Relaxed structures: Pm-3n V3Sn(100) on Cmcm InI(010)

1 cell of V3Sn(100) on 1 of InI(010), with [001] along [001]; the film is strained by −1.5% and −4.4% in the plane and +2.9% along its normal. The learned potential PET-MAD placed the film on the substrate, for up to three pairs of terminations. DFT then relaxed up to 6 Å on each side of the interface, with the rest of the substrate held and the rest of the film rigid, and the same atoms of each slab alone.

The interface (8 I, 8 In, 5 Sn and 15 V atoms), relaxed in r2SCAN+rVV10:
36
Lattice="4.711 0 0 0 4.8519 0 0 0 50.4" pbc="T T F"
In 1.186 4.851 7.294
I 3.544 2.431 7.867
I 1.181 0 10.502
In 3.527 2.416 11.082
In 1.178 2.426 13.597
I 3.533 0 14.185
I 1.178 2.426 16.805
In 3.533 0 17.393
In 1.178 0 19.911
I 3.533 2.426 20.499
I 1.178 0 23.119
In 3.533 2.426 23.707
In 1.161 2.605 26.107
I 3.519 4.792 26.917
I 1.171 2.235 29.252
In 3.29 4.706 30.157
V 0.869 3.579 31.667
Sn 1.069 1.158 32.775
V 3.424 4.661 32.827
V 3.425 2.452 32.995
V 1.091 3.574 34.041
V 2.207 1.222 35.372
V 4.645 1.227 35.367
Sn 3.437 3.654 35.419
V 1.077 3.621 36.682
Sn 1.079 1.198 37.908
V 3.434 2.475 37.906
V 3.432 4.772 37.908
V 1.076 3.626 39.148
Sn 3.432 3.617 40.35
V 2.192 1.193 40.489
V 4.672 1.193 40.481
V 1.076 3.629 41.741
V 3.427 2.668 42.861
V 3.428 4.586 42.857
Sn 1.071 1.203 43.132

The strained slab of Pm-3n V3Sn(100) alone (5 Sn and 15 V atoms), relaxed in r2SCAN+rVV10:
20
Lattice="4.711 0 0 0 4.8519 0 0 0 25.6" pbc="T T F"
V 1.012 3.595 7.103
Sn 1.024 1.169 8.056
V 3.379 4.672 8.248
V 3.379 2.516 8.251
V 1.027 3.594 9.348
V 2.15 1.17 10.709
V 4.612 1.17 10.709
Sn 3.382 3.596 10.765
V 1.026 3.595 12.041
Sn 1.028 1.169 13.254
V 3.383 2.446 13.252
V 3.381 4.742 13.254
V 1.025 3.597 14.493
Sn 3.381 3.588 15.696
V 2.141 1.164 15.834
V 4.621 1.163 15.827
V 1.025 3.6 17.086
V 3.376 2.639 18.207
V 3.377 4.557 18.203
Sn 1.02 1.173 18.477

The interface (8 I, 8 In, 5 Sn and 15 V atoms), relaxed in r2SCAN+rVV10:
36
Lattice="4.711 0 0 0 4.8519 0 0 0 50.4" pbc="T T F"
In 1.186 4.851 7.261
I 3.544 2.431 7.834
I 1.181 0 10.469
In 3.527 2.416 11.049
In 1.178 2.426 13.564
I 3.533 0 14.152
I 1.178 2.426 16.772
In 3.533 0 17.36
In 1.178 0 19.878
I 3.533 2.426 20.467
I 1.178 0 23.086
In 3.533 2.426 23.674
In 1.176 2.074 26.06
I 3.527 4.796 26.825
I 1.169 2.511 29.291
In 3.524 0.043 30.319
V 2.45 2.459 31.907
V 4.598 2.461 31.907
Sn 1.168 0.036 32.095
V 3.524 0.035 33.28
V 1.168 1.205 34.542
Sn 3.523 2.462 34.489
V 1.168 3.721 34.543
V 3.523 0.036 35.711
Sn 1.167 0.038 37.029
V 2.387 2.465 37.031
V 4.66 2.463 37.03
V 3.523 0.04 38.293
V 1.163 1.183 39.546
Sn 3.52 2.465 39.515
V 1.164 3.745 39.542
V 3.519 0.04 40.867
V 2.506 2.462 42.045
V 4.538 2.462 42.039
Sn 1.164 0.035 42.153
V 3.519 0.037 43.174

The strained slab of Pm-3n V3Sn(100) alone (5 Sn and 15 V atoms), relaxed in r2SCAN+rVV10:
20
Lattice="4.711 0 0 0 4.8519 0 0 0 25.6" pbc="T T F"
Sn 1.169 0.04 6.973
V 0.16 2.465 7.596
V 2.188 2.467 7.591
V 3.526 0.04 8.514
V 1.171 1.178 9.727
V 1.171 3.754 9.727
Sn 3.527 2.466 9.905
V 3.526 0.04 11.049
Sn 1.17 0.041 12.342
V 2.39 2.467 12.344
V 4.664 2.466 12.343
V 3.526 0.042 13.606
Sn 3.524 2.467 14.827
V 1.167 1.185 14.859
V 1.168 3.748 14.855
V 3.523 0.043 16.18
V 2.51 2.465 17.358
V 4.542 2.465 17.352
Sn 1.168 0.038 17.465
V 3.522 0.04 18.486
